Relaxed surfaces of SrBiFeTiO6 (R3)

Miller indices refer to the conventional cell with roughly a = 5.6 Å, c = 13.9 Å. A slab's termination, or an adsorbate's site, needn't be the most stable one. Unless it was free, the lattice is the bulk crystal's, which may come from another functional.

A (10-10) slab (10 Bi, 10 Fe, 60 O, 10 Sr and 10 Ti atoms), relaxed in r2SCAN+U with the first 30 atoms held:
100
Lattice="11.1809 0 0 5.5905 13.7392 0 0 0 23.0359" pbc="T T F"
O 10.915 13.434 8.706
O 16.506 13.434 8.706
O 4.238 8.854 9.131
O 9.828 8.854 9.131
O 1.227 2.071 9.157
O 6.817 2.071 9.157
O 7.209 8.854 9.59
O 12.799 8.854 9.59
O 4.058 2.071 9.686
O 9.649 2.071 9.686
Ti 5.59 1.149 10.218
Ti 11.181 1.149 10.218
Sr 5.59 4.578 10.218
Sr 11.181 4.578 10.218
Fe 5.59 7.91 10.218
Fe 11.181 7.91 10.218
O 8.691 11.23 10.197
O 14.282 11.23 10.197
Bi 5.59 11.791 10.218
Bi 11.181 11.791 10.218
O 2.53 4.275 10.32
O 8.12 4.275 10.32
O 7.033 13.434 10.744
O 12.623 13.434 10.744
O 4.022 6.65 10.771
O 9.612 6.65 10.771
O 10.004 13.434 11.204
O 15.594 13.434 11.204
O 6.854 6.65 11.3
O 12.444 6.65 11.3
O 5.412 6.649 5.973
O 11 6.653 5.976
O 0.217 0.118 6.093
O 5.813 0.119 6.096
Bi 5.45 2.052 6.9
Bi 11.042 2.051 6.897
Sr 5.598 8.836 6.935
Sr 11.196 8.839 6.939
Fe 5.614 12.394 7.134
Fe 11.206 12.394 7.135
O 3.419 1.889 7.172
O 9.011 1.889 7.171
Ti 5.721 5.488 7.23
Ti 11.31 5.489 7.231
O 8.107 8.877 7.182
O 13.701 8.872 7.182
O 7.198 4.415 7.436
O 12.789 4.416 7.436
O 9.849 11.119 7.452
O 15.438 11.119 7.455
O 7.064 11.435 7.902
O 12.653 11.431 7.904
O 4.408 4.424 7.977
O 9.998 4.425 7.978
Ti 8.487 10.306 8.447
Fe 2.837 3.356 8.516
Fe 8.429 3.356 8.516
Ti 14.079 10.306 8.453
O 5.995 6.716 8.627
O 11.587 6.714 8.629
Bi 8.346 7.231 8.615
Bi 13.936 7.228 8.616
Sr 2.783 0.029 8.682
Sr 8.373 0.03 8.682
Ti 2.794 5.576 11.742
Ti 8.384 5.576 11.74
Sr 8.318 9.098 11.737
Sr 13.908 9.095 11.739
O 6.01 2.08 11.805
O 11.601 2.08 11.805
O 5.319 8.894 11.941
O 10.909 8.893 11.941
Fe 8.344 12.556 11.978
Fe 13.934 12.558 11.981
Bi 2.899 2.259 12.333
Bi 8.489 2.257 12.334
O 4.456 4.647 12.435
O 10.047 4.65 12.437
O 6.864 11.257 12.628
O 12.452 11.256 12.627
O 9.634 11.325 13.037
O 15.226 11.327 13.037
O 1.785 4.116 13.056
O 7.375 4.114 13.057
O 2.448 0.254 13.224
O 8.037 0.254 13.227
Fe 5.617 3.431 13.205
Fe 11.208 3.432 13.205
O 3.215 7.067 13.225
O 8.801 7.069 13.225
Ti 5.456 10.248 13.246
Ti 11.046 10.247 13.246
Sr 5.526 0.05 13.414
Sr 11.12 0.05 13.414
Bi 5.246 7.1 13.46
Bi 10.832 7.099 13.461
O 4.469 2.217 13.983
O 10.061 2.216 13.981
O 5.478 9.03 14.56
O 11.069 9.028 14.56

A (10-10) slab with H added as an adsorbate (10 Bi, 10 Fe, 1 H, 60 O, 10 Sr and 10 Ti atoms, net moment 1 μB), relaxed in r2SCAN+U with the first 34 atoms held:
101
Lattice="11.1809 0 0 5.5905 13.7392 0 0 0 23.0359" pbc="T T F"
O 5.412 6.649 5.974
O 11 6.653 5.978
O 0.217 0.118 6.094
O 5.813 0.119 6.097
Bi 5.45 2.052 6.901
Bi 11.042 2.051 6.899
Sr 5.598 8.836 6.936
Sr 11.196 8.839 6.94
Fe 5.614 12.394 7.136
Fe 11.206 12.394 7.136
O 3.419 1.889 7.174
O 9.011 1.889 7.173
Ti 5.721 5.488 7.232
Ti 11.31 5.489 7.233
O 8.107 8.877 7.184
O 13.701 8.872 7.184
O 7.198 4.415 7.438
O 12.789 4.416 7.438
O 9.849 11.119 7.454
O 15.438 11.119 7.457
O 7.064 11.435 7.904
O 12.653 11.431 7.905
O 4.408 4.424 7.979
O 9.998 4.425 7.979
Ti 8.487 10.306 8.448
Fe 2.837 3.356 8.518
Fe 8.429 3.356 8.518
Ti 14.079 10.306 8.455
O 5.995 6.716 8.628
O 11.587 6.714 8.631
Bi 8.346 7.231 8.617
Bi 13.936 7.228 8.618
Sr 2.783 0.029 8.684
Sr 8.373 0.03 8.683
O 10.796 13.368 8.807
O 16.402 13.363 8.774
O 1.017 2.017 8.94
O 6.608 1.952 8.856
O 4.301 8.911 9.135
O 9.884 8.873 9.155
O 7.229 8.832 9.646
O 12.809 8.807 9.667
O 4.002 2.08 9.855
O 9.561 2.053 9.874
O 8.79 11.259 10.13
O 14.38 11.269 10.122
Ti 5.545 1.179 10.212
Sr 11.188 4.511 10.24
Sr 5.555 4.589 10.199
Fe 11.158 7.848 10.215
Fe 5.562 7.876 10.208
Ti 11.188 1.139 10.313
O 8.047 4.197 10.336
O 2.54 4.478 10.291
Bi 5.447 11.785 10.256
Bi 11.006 11.823 10.326
O 9.489 6.669 10.644
O 3.926 6.764 10.638
O 7.022 13.472 10.746
O 12.55 13.493 10.839
O 15.632 13.436 11.253
O 9.974 13.509 11.344
O 6.763 6.646 11.481
O 12.239 6.58 11.536
O 6.125 2.286 11.646
Sr 8.379 9.217 11.72
Sr 13.992 9.186 11.726
O 11.505 2.121 11.827
Ti 2.787 5.595 11.796
Bi 8.5 2.729 11.866
Ti 8.412 5.816 11.969
O 5.371 8.881 11.968
O 10.936 8.877 11.974
Fe 13.95 12.611 12.031
Fe 8.261 12.651 12.097
O 9.87 4.49 12.35
Bi 2.869 2.191 12.409
O 4.478 4.767 12.412
O 6.97 11.233 12.673
O 12.52 11.255 12.653
O 1.911 4.248 13.017
O 7.311 4.356 13.032
O 9.698 11.332 13.001
O 15.289 11.278 12.954
Fe 5.636 3.523 13.135
O 3.219 7.124 13.161
O 8.991 7.082 13.213
Ti 11.122 10.267 13.242
O 2.282 0.307 13.329
Ti 5.534 10.248 13.254
Sr 5.823 0.105 13.372
O 8.246 0.113 13.381
Fe 11.36 3.607 13.41
Bi 5.269 7.119 13.472
Bi 11.124 7.145 13.498
Sr 10.848 0.18 13.554
O 4.559 2.206 13.87
O 10.575 2.335 14.645
O 5.533 9.057 14.59
O 11.301 9.057 14.571
H 10.005 2.655 15.345

A (10-10) slab with H added as an adsorbate (10 Bi, 10 Fe, 1 H, 60 O, 10 Sr and 10 Ti atoms, net moment 1 μB), relaxed in r2SCAN+U with the first 34 atoms held:
101
Lattice="11.1809 0 0 5.5905 13.7392 0 0 0 23.0359" pbc="T T F"
O 5.412 6.649 5.974
O 11 6.653 5.978
O 0.217 0.118 6.094
O 5.813 0.119 6.097
Bi 5.45 2.052 6.901
Bi 11.042 2.051 6.899
Sr 5.598 8.836 6.936
Sr 11.196 8.839 6.94
Fe 5.614 12.394 7.136
Fe 11.206 12.394 7.136
O 3.419 1.889 7.174
O 9.011 1.889 7.173
Ti 5.721 5.488 7.232
Ti 11.31 5.489 7.233
O 8.107 8.877 7.184
O 13.701 8.872 7.184
O 7.198 4.415 7.438
O 12.789 4.416 7.438
O 9.849 11.119 7.454
O 15.438 11.119 7.457
O 7.064 11.435 7.904
O 12.653 11.431 7.905
O 4.408 4.424 7.979
O 9.998 4.425 7.979
Ti 8.487 10.306 8.448
Fe 2.837 3.356 8.518
Fe 8.429 3.356 8.518
Ti 14.079 10.306 8.455
O 5.995 6.716 8.628
O 11.587 6.714 8.631
Bi 8.346 7.231 8.617
Bi 13.936 7.228 8.618
Sr 2.783 0.029 8.684
Sr 8.373 0.03 8.683
O 10.796 13.357 8.789
O 16.397 13.369 8.782
O 1.017 1.972 8.852
O 6.604 1.982 8.883
O 9.891 8.906 9.129
O 4.285 8.868 9.163
O 7.217 8.805 9.671
O 12.814 8.829 9.651
O 4 2.079 9.881
O 9.556 2.052 9.876
O 8.774 11.261 10.112
Ti 11.166 1.181 10.228
Sr 5.595 4.51 10.22
Sr 11.116 4.593 10.211
Fe 5.565 7.841 10.22
Fe 11.138 7.879 10.208
O 14.399 11.265 10.169
Ti 5.587 1.125 10.269
O 8.131 4.461 10.304
Bi 10.957 11.797 10.304
Bi 5.53 11.852 10.308
O 2.46 4.198 10.358
O 3.904 6.636 10.639
O 9.507 6.757 10.649
O 12.606 13.465 10.758
O 6.973 13.569 10.784
O 10.047 13.506 11.298
O 15.621 13.477 11.297
O 6.646 6.574 11.522
O 12.36 6.64 11.466
O 11.674 2.371 11.605
O 6.091 2.162 11.723
Sr 8.374 9.203 11.744
Sr 13.964 9.191 11.724
Ti 8.342 5.599 11.811
Bi 2.828 2.685 11.88
Ti 2.786 5.793 11.942
Fe 13.92 12.562 11.944
O 5.326 8.846 11.98
O 10.937 8.886 11.976
Fe 8.304 12.625 12.123
Bi 8.509 2.259 12.314
O 4.322 4.428 12.365
O 10.023 4.748 12.44
O 6.913 11.189 12.732
O 12.559 11.247 12.694
O 7.377 4.239 13.009
O 12.915 4.352 13.02
O 15.285 11.323 13.039
O 9.734 11.329 13.053
O 8.143 0.266 13.231
Fe 11.227 3.531 13.165
O 3.376 7.04 13.201
O 8.778 7.127 13.172
Fe 5.669 3.399 13.267
Ti 5.509 10.218 13.269
Ti 11.124 10.249 13.277
Sr 5.679 0.033 13.446
Bi 5.503 7.102 13.51
Bi 10.824 7.133 13.492
O 2.176 0.302 13.603
Sr 16.541 13.72 13.581
O 10.138 2.254 13.9
H 2.786 0.701 14.23
O 5.045 2.117 14.306
O 5.659 8.989 14.593
O 11.113 9.037 14.605

A (10-10) slab with H added as an adsorbate (10 Bi, 10 Fe, 1 H, 60 O, 10 Sr and 10 Ti atoms, net moment 1 μB), relaxed in r2SCAN+U with the first 34 atoms held:
101
Lattice="11.1809 0 0 5.5905 13.7392 0 0 0 23.0359" pbc="T T F"
O 5.412 6.649 5.974
O 11 6.653 5.978
O 0.217 0.118 6.094
O 5.813 0.119 6.097
Bi 5.45 2.052 6.901
Bi 11.042 2.051 6.899
Sr 5.598 8.836 6.936
Sr 11.196 8.839 6.94
Fe 5.614 12.394 7.136
Fe 11.206 12.394 7.136
O 3.419 1.889 7.174
O 9.011 1.889 7.173
Ti 5.721 5.488 7.232
Ti 11.31 5.489 7.233
O 8.107 8.877 7.184
O 13.701 8.872 7.184
O 7.198 4.415 7.438
O 12.789 4.416 7.438
O 9.849 11.119 7.454
O 15.438 11.119 7.457
O 7.064 11.435 7.904
O 12.653 11.431 7.905
O 4.408 4.424 7.979
O 9.998 4.425 7.979
Ti 8.487 10.306 8.448
Fe 2.837 3.356 8.518
Fe 8.429 3.356 8.518
Ti 14.079 10.306 8.455
O 5.995 6.716 8.628
O 11.587 6.714 8.631
Bi 8.346 7.231 8.617
Bi 13.936 7.228 8.618
Sr 2.783 0.029 8.684
Sr 8.373 0.03 8.683
O 10.797 13.368 8.805
O 16.403 13.368 8.776
O 6.616 1.956 8.851
O 1 2.014 8.951
O 4.305 8.911 9.123
O 9.875 8.884 9.152
O 7.22 8.843 9.642
O 12.805 8.817 9.65
O 9.548 2.001 9.876
O 4.018 2.081 9.877
O 8.778 11.278 10.141
O 14.387 11.253 10.128
Ti 5.565 1.174 10.216
Sr 5.556 4.571 10.248
Sr 11.168 4.565 10.208
Fe 5.557 7.882 10.201
Fe 11.148 7.852 10.216
Bi 5.457 11.756 10.243
Ti 11.165 1.11 10.287
O 8.099 4.19 10.334
O 2.523 4.494 10.277
Bi 11.026 11.819 10.318
O 9.495 6.657 10.624
O 3.907 6.781 10.642
O 7.015 13.475 10.741
O 12.569 13.47 10.809
O 15.645 13.396 11.248
O 9.997 13.505 11.361
O 12.223 6.61 11.521
O 6.769 6.664 11.459
O 6.189 2.255 11.638
Sr 8.372 9.201 11.725
Sr 13.947 9.181 11.73
Ti 2.797 5.592 11.783
O 11.439 2.088 11.878
Bi 8.395 2.692 11.875
Ti 8.37 5.822 11.984
O 5.329 8.87 11.97
O 10.937 8.896 11.955
Fe 13.954 12.609 12.024
Fe 8.273 12.585 12.057
O 10.016 4.565 12.437
O 4.413 4.829 12.446
Bi 2.986 2.072 12.47
O 6.91 11.231 12.645
O 12.477 11.3 12.659
O 1.812 4.245 13.011
O 7.416 4.41 12.957
O 9.64 11.281 12.994
O 15.247 11.271 12.982
Fe 11.329 3.498 13.191
Fe 5.615 3.597 13.25
O 8.977 7.111 13.195
O 3.156 7.155 13.181
Ti 11.1 10.261 13.24
O 2.299 0.217 13.318
O 8.282 0.159 13.34
Ti 5.493 10.232 13.256
Sr 5.85 0.077 13.399
Sr 10.903 0.088 13.527
Bi 5.199 7.118 13.479
Bi 11.117 7.121 13.469
O 4.532 2.069 13.885
O 10.927 2.321 14.643
O 5.497 9.057 14.601
O 11.303 9.054 14.555
H 10.832 2.656 15.536

A (10-10) slab with H added as an adsorbate (10 Bi, 10 Fe, 1 H, 60 O, 10 Sr and 10 Ti atoms, net moment 1 μB), relaxed in r2SCAN+U with the first 34 atoms held:
101
Lattice="11.1809 0 0 5.5905 13.7392 0 0 0 23.0359" pbc="T T F"
O 5.412 6.649 5.974
O 11 6.653 5.978
O 0.217 0.118 6.094
O 5.813 0.119 6.097
Bi 5.45 2.052 6.901
Bi 11.042 2.051 6.899
Sr 5.598 8.836 6.936
Sr 11.196 8.839 6.94
Fe 5.614 12.394 7.136
Fe 11.206 12.394 7.136
O 3.419 1.889 7.174
O 9.011 1.889 7.173
Ti 5.721 5.488 7.232
Ti 11.31 5.489 7.233
O 8.107 8.877 7.184
O 13.701 8.872 7.184
O 7.198 4.415 7.438
O 12.789 4.416 7.438
O 9.849 11.119 7.454
O 15.438 11.119 7.457
O 7.064 11.435 7.904
O 12.653 11.431 7.905
O 4.408 4.424 7.979
O 9.998 4.425 7.979
Ti 8.487 10.306 8.448
Fe 2.837 3.356 8.518
Fe 8.429 3.356 8.518
Ti 14.079 10.306 8.455
O 5.995 6.716 8.628
O 11.587 6.714 8.631
Bi 8.346 7.231 8.617
Bi 13.936 7.228 8.618
Sr 2.783 0.029 8.684
Sr 8.373 0.03 8.683
O 6.629 1.959 8.843
O 10.799 13.376 8.805
O 16.402 13.359 8.785
O 0.992 2.028 8.936
O 4.303 8.894 9.148
O 9.884 8.866 9.147
O 7.23 8.833 9.661
O 12.811 8.804 9.668
O 4.035 2.114 9.822
O 9.518 2.038 9.881
O 8.797 11.265 10.114
O 14.421 11.258 10.118
Ti 5.536 1.179 10.208
Sr 11.156 4.541 10.208
Sr 5.554 4.573 10.196
Fe 11.146 7.848 10.215
Fe 5.575 7.874 10.22
Ti 11.218 1.11 10.303
O 2.507 4.478 10.29
Bi 5.443 11.793 10.291
O 8.095 4.218 10.368
Bi 10.982 11.851 10.355
O 9.509 6.642 10.635
O 3.913 6.742 10.658
O 12.607 13.508 10.826
O 6.993 13.582 10.762
O 15.632 13.441 11.266
O 10.053 13.589 11.347
O 6.774 6.62 11.421
O 12.241 6.558 11.532
O 6.177 2.323 11.623
Sr 13.989 9.183 11.724
Bi 8.448 2.644 11.817
Ti 2.784 5.595 11.764
Sr 8.359 9.266 11.758
O 11.436 2.164 11.85
Ti 8.359 5.821 11.949
O 5.369 8.841 12.01
O 10.942 8.865 11.969
Fe 13.949 12.633 12.035
Fe 8.277 12.628 12.19
O 9.965 4.546 12.448
O 4.436 4.725 12.421
Bi 2.914 2.125 12.514
O 12.549 11.255 12.668
O 6.944 11.143 12.864
O 15.288 11.296 12.938
O 7.335 4.378 13.023
O 9.745 11.318 13.009
Fe 5.662 3.541 13.135
O 1.822 4.18 13.067
Fe 11.29 3.514 13.221
O 3.17 7.111 13.186
O 8.943 7.106 13.184
Ti 11.153 10.249 13.246
Ti 5.481 10.215 13.318
Sr 5.831 0.064 13.405
O 8.253 0.162 13.375
O 2.166 0.444 13.464
Bi 5.195 7.133 13.549
Bi 11.081 7.129 13.481
Sr 10.888 0.103 13.58
O 4.651 2.189 13.904
O 10.721 2.37 14.635
O 11.296 9.032 14.572
O 5.364 9.002 14.664
H 10.064 2.709 15.248

A (10-10) slab with H added as an adsorbate (10 Bi, 10 Fe, 1 H, 60 O, 10 Sr and 10 Ti atoms, net moment 1 μB), relaxed in r2SCAN+U with the first 34 atoms held:
101
Lattice="11.1809 0 0 5.5905 13.7392 0 0 0 23.0359" pbc="T T F"
O 5.412 6.649 5.974
O 11 6.653 5.978
O 0.217 0.118 6.094
O 5.813 0.119 6.097
Bi 5.45 2.052 6.901
Bi 11.042 2.051 6.899
Sr 5.598 8.836 6.936
Sr 11.196 8.839 6.94
Fe 5.614 12.394 7.136
Fe 11.206 12.394 7.136
O 3.419 1.889 7.174
O 9.011 1.889 7.173
Ti 5.721 5.488 7.232
Ti 11.31 5.489 7.233
O 8.107 8.877 7.184
O 13.701 8.872 7.184
O 7.198 4.415 7.438
O 12.789 4.416 7.438
O 9.849 11.119 7.454
O 15.438 11.119 7.457
O 7.064 11.435 7.904
O 12.653 11.431 7.905
O 4.408 4.424 7.979
O 9.998 4.425 7.979
Ti 8.487 10.306 8.448
Fe 2.837 3.356 8.518
Fe 8.429 3.356 8.518
Ti 14.079 10.306 8.455
O 5.995 6.716 8.628
O 11.587 6.714 8.631
Bi 8.346 7.231 8.617
Bi 13.936 7.228 8.618
Sr 2.783 0.029 8.684
Sr 8.373 0.03 8.683
O 6.619 1.949 8.844
O 10.797 13.367 8.804
O 16.405 13.368 8.776
O 1.004 2.015 8.953
O 4.305 8.912 9.12
O 9.875 8.885 9.153
O 7.22 8.845 9.64
O 12.802 8.82 9.647
O 9.545 1.992 9.876
O 4.028 2.082 9.9
O 8.774 11.28 10.14
O 14.393 11.253 10.126
Ti 5.579 1.155 10.209
Sr 11.178 4.567 10.215
Fe 5.555 7.882 10.2
Fe 11.15 7.853 10.215
Bi 5.461 11.755 10.242
Ti 11.164 1.108 10.283
O 8.102 4.185 10.334
O 2.539 4.478 10.288
Sr 5.531 4.563 10.274
Bi 11.019 11.804 10.315
O 9.491 6.656 10.621
O 3.905 6.786 10.64
O 7.019 13.483 10.739
O 12.574 13.443 10.797
O 15.65 13.395 11.246
O 10.001 13.496 11.356
O 12.215 6.608 11.511
O 6.771 6.67 11.451
O 6.237 2.197 11.635
Sr 8.361 9.202 11.729
Sr 13.943 9.192 11.727
Ti 2.804 5.6 11.803
O 11.433 2.094 11.877
Bi 8.404 2.679 11.869
Ti 8.366 5.827 11.969
O 5.323 8.87 11.969
O 10.929 8.896 11.957
Fe 13.956 12.601 12.017
Fe 8.273 12.59 12.06
Bi 2.947 2.096 12.407
O 10.005 4.576 12.449
O 4.414 4.893 12.485
O 6.902 11.24 12.646
O 12.467 11.303 12.658
O 7.363 4.403 12.927
O 1.798 4.245 13.006
O 9.629 11.279 12.992
O 15.238 11.269 12.978
Fe 11.312 3.503 13.198
O 8.969 7.107 13.188
O 3.124 7.182 13.181
Ti 11.09 10.263 13.243
O 2.303 0.241 13.301
O 8.283 0.163 13.326
Fe 5.65 3.562 13.275
Ti 5.486 10.23 13.256
Sr 5.854 0.101 13.375
Sr 10.902 0.085 13.526
Bi 5.171 7.109 13.477
Bi 11.112 7.125 13.464
O 4.521 2.125 13.815
O 10.916 2.32 14.645
O 5.483 9.07 14.605
O 11.284 9.055 14.558
H 10.819 2.652 15.539

A (10-10) slab with H added as an adsorbate (10 Bi, 10 Fe, 1 H, 60 O, 10 Sr and 10 Ti atoms, net moment 1 μB), relaxed in r2SCAN+U with the first 34 atoms held:
101
Lattice="11.1809 0 0 5.5905 13.7392 0 0 0 23.0359" pbc="T T F"
O 5.412 6.649 5.974
O 11 6.653 5.978
O 0.217 0.118 6.094
O 5.813 0.119 6.097
Bi 5.45 2.052 6.901
Bi 11.042 2.051 6.899
Sr 5.598 8.836 6.936
Sr 11.196 8.839 6.94
Fe 5.614 12.394 7.136
Fe 11.206 12.394 7.136
O 3.419 1.889 7.174
O 9.011 1.889 7.173
Ti 5.721 5.488 7.232
Ti 11.31 5.489 7.233
O 8.107 8.877 7.184
O 13.701 8.872 7.184
O 7.198 4.415 7.438
O 12.789 4.416 7.438
O 9.849 11.119 7.454
O 15.438 11.119 7.457
O 7.064 11.435 7.904
O 12.653 11.431 7.905
O 4.408 4.424 7.979
O 9.998 4.425 7.979
Ti 8.487 10.306 8.448
Fe 2.837 3.356 8.518
Fe 8.429 3.356 8.518
Ti 14.079 10.306 8.455
O 5.995 6.716 8.628
O 11.587 6.714 8.631
Bi 8.346 7.231 8.617
Bi 13.936 7.228 8.618
Sr 2.783 0.029 8.684
Sr 8.373 0.03 8.683
O 6.619 1.945 8.842
O 10.794 13.363 8.802
O 16.406 13.369 8.776
O 1.001 2.015 8.953
O 4.306 8.912 9.12
O 9.876 8.885 9.152
O 7.22 8.845 9.641
O 12.803 8.819 9.649
O 9.543 1.997 9.881
O 4.025 2.087 9.886
O 8.773 11.278 10.138
O 14.394 11.253 10.127
Ti 5.571 1.16 10.208
Sr 11.172 4.572 10.214
Fe 5.557 7.882 10.199
Fe 11.15 7.856 10.217
Bi 5.461 11.757 10.243
Ti 11.167 1.109 10.286
O 8.101 4.188 10.335
O 2.529 4.486 10.288
Sr 5.539 4.559 10.275
Bi 11.022 11.808 10.314
O 9.492 6.658 10.62
O 3.9 6.793 10.645
O 7.016 13.484 10.742
O 12.572 13.446 10.795
O 15.648 13.398 11.246
O 10 13.502 11.349
O 6.77 6.668 11.445
O 12.211 6.614 11.523
O 6.228 2.208 11.624
Sr 8.363 9.215 11.727
Sr 13.947 9.189 11.727
Ti 2.811 5.599 11.797
O 11.44 2.097 11.876
Bi 8.402 2.679 11.867
Ti 8.365 5.835 11.969
O 5.332 8.874 11.971
O 10.925 8.904 11.955
Fe 13.954 12.605 12.017
Fe 8.277 12.606 12.066
Bi 2.955 2.126 12.418
O 10.001 4.575 12.448
O 4.406 4.871 12.467
O 6.909 11.25 12.656
O 12.478 11.301 12.657
O 7.362 4.412 12.932
O 1.802 4.232 13.017
O 9.64 11.297 12.996
O 15.246 11.277 12.98
Fe 11.307 3.503 13.199
O 8.967 7.113 13.185
O 3.132 7.181 13.188
Ti 11.096 10.27 13.241
O 8.28 0.169 13.324
O 2.311 0.261 13.303
Fe 5.665 3.567 13.289
Ti 5.491 10.237 13.258
Sr 5.85 0.105 13.374
Sr 10.906 0.085 13.524
Bi 5.175 7.118 13.483
Bi 11.113 7.13 13.465
O 4.53 2.139 13.83
O 10.882 2.32 14.636
O 5.486 9.069 14.604
O 11.292 9.064 14.555
H 10.643 2.661 15.499

A (10-10) slab (10 Bi, 10 Fe, 60 O, 10 Sr and 10 Ti atoms), relaxed in r2SCAN+U with the first 34 atoms held:
100
Lattice="11.1809 0 0 5.5905 13.7392 0 0 0 23.0359" pbc="T T F"
O 5.412 6.649 5.974
O 11 6.653 5.978
O 0.217 0.118 6.094
O 5.813 0.119 6.097
Bi 5.45 2.052 6.901
Bi 11.042 2.051 6.899
Sr 5.598 8.836 6.936
Sr 11.196 8.839 6.94
Fe 5.614 12.394 7.136
Fe 11.206 12.394 7.136
O 3.419 1.889 7.174
O 9.011 1.889 7.173
Ti 5.721 5.488 7.232
Ti 11.31 5.489 7.233
O 8.107 8.877 7.184
O 13.701 8.872 7.184
O 7.198 4.415 7.438
O 12.789 4.416 7.438
O 9.849 11.119 7.454
O 15.438 11.119 7.457
O 7.064 11.435 7.904
O 12.653 11.431 7.905
O 4.408 4.424 7.979
O 9.998 4.425 7.979
Ti 8.487 10.306 8.448
Fe 2.837 3.356 8.518
Fe 8.429 3.356 8.518
Ti 14.079 10.306 8.455
O 5.995 6.716 8.628
O 11.587 6.714 8.631
Bi 8.346 7.231 8.617
Bi 13.936 7.228 8.618
Sr 2.783 0.029 8.684
Sr 8.373 0.03 8.683
O 10.797 13.371 8.807
O 16.398 13.361 8.781
O 1.009 2.004 8.919
O 6.606 1.957 8.859
O 4.3 8.908 9.136
O 9.882 8.871 9.153
O 7.226 8.831 9.646
O 12.807 8.809 9.663
O 9.559 2.031 9.884
O 4.002 2.076 9.87
O 8.793 11.26 10.13
O 14.381 11.272 10.119
Ti 5.548 1.171 10.215
Sr 11.186 4.52 10.219
Sr 5.55 4.588 10.206
Fe 11.156 7.849 10.215
Fe 5.557 7.873 10.207
Ti 11.188 1.125 10.299
O 8.068 4.189 10.346
O 2.537 4.48 10.284
Bi 5.447 11.785 10.273
Bi 11.017 11.822 10.327
O 9.496 6.655 10.634
O 3.926 6.759 10.645
O 7.03 13.478 10.736
O 12.562 13.498 10.825
O 15.655 13.435 11.283
O 9.991 13.501 11.353
O 6.775 6.636 11.456
O 12.242 6.587 11.528
O 6.142 2.287 11.651
Sr 8.37 9.222 11.723
Sr 13.978 9.181 11.73
O 11.555 2.173 11.774
Ti 2.768 5.586 11.797
Bi 8.464 2.703 11.881
Ti 8.393 5.822 11.954
O 5.372 8.865 11.977
O 10.931 8.877 11.968
Fe 13.956 12.619 12.033
Fe 8.259 12.641 12.089
Bi 2.89 2.182 12.432
O 9.92 4.503 12.372
O 4.454 4.74 12.419
O 6.943 11.231 12.659
O 12.489 11.277 12.651
O 15.249 11.237 12.934
O 1.842 4.247 12.998
O 7.318 4.361 13.004
O 9.667 11.309 13
Fe 5.641 3.528 13.149
O 3.199 7.118 13.172
O 8.975 7.088 13.195
Ti 11.106 10.265 13.24
O 2.307 0.295 13.317
Fe 11.288 3.508 13.291
Ti 5.511 10.247 13.254
Sr 5.818 0.087 13.406
O 8.233 0.128 13.369
Bi 5.24 7.134 13.496
Bi 11.108 7.142 13.501
Sr 10.84 0.225 13.657
O 4.583 2.201 13.882
O 10.801 2.364 14.516
O 5.49 9.055 14.596
O 11.29 9.052 14.564
